Relaxed crystal structures

RbRhS2 (R-3m), relaxed in r2SCAN+rVV10:
{"group": "R-3m", "cell": {"a": 3.691, "c": 21.101}, "sites": [["Rb", "3a", 0, 0, 0], ["Rh", "3b", 0, 0, 0.5], ["S", "6c", 0, 0, 0.2204]]}

TlRhS2 (R-3m), relaxed in r2SCAN+rVV10:
{"group": "R-3m", "cell": {"a": 3.637, "c": 20.882}, "sites": [["Tl", "3a", 0, 0, 0], ["Rh", "3b", 0, 0, 0.5], ["S", "6c", 0, 0, 0.2226]]}

AuCrS2 (R-3m), relaxed in r2SCAN+rVV10:
{"group": "R-3m", "cell": {"a": 3.508, "c": 21.345}, "sites": [["Au", "3a", 0, 0, 0], ["Cr", "3b", 0, 0, 0.5], ["S", "6c", 0, 0, 0.1074]]}

AuRhS2 (R-3m), relaxed in r2SCAN+rVV10:
{"group": "R-3m", "cell": {"a": 3.523, "c": 20.903}, "sites": [["Au", "3a", 0, 0, 0], ["Rh", "3b", 0, 0, 0.5], ["S", "6c", 0, 0, 0.1096]]}

AuRhS2 (P63/mmc), relaxed in r2SCAN+rVV10:
{"group": "P6_3/mmc", "cell": {"a": 3.52, "c": 13.954}, "sites": [["Au", "2c", "1/3", "2/3", 0.25], ["Rh", "2a", 0, 0, 0], ["S", "4f", "1/3", "2/3", 0.0856]]}

AuRhS2 (R3m), relaxed in r2SCAN+rVV10:
{"group": "R3m", "cell": {"a": 3.527, "c": 19.751}, "sites": [["Rh", "3a", 0, 0, 0], ["Au", "3a", 0, 0, 0.1592], ["S", "3a", 0, 0, 0.275], ["S", "3a", 0, 0, 0.7323]]}
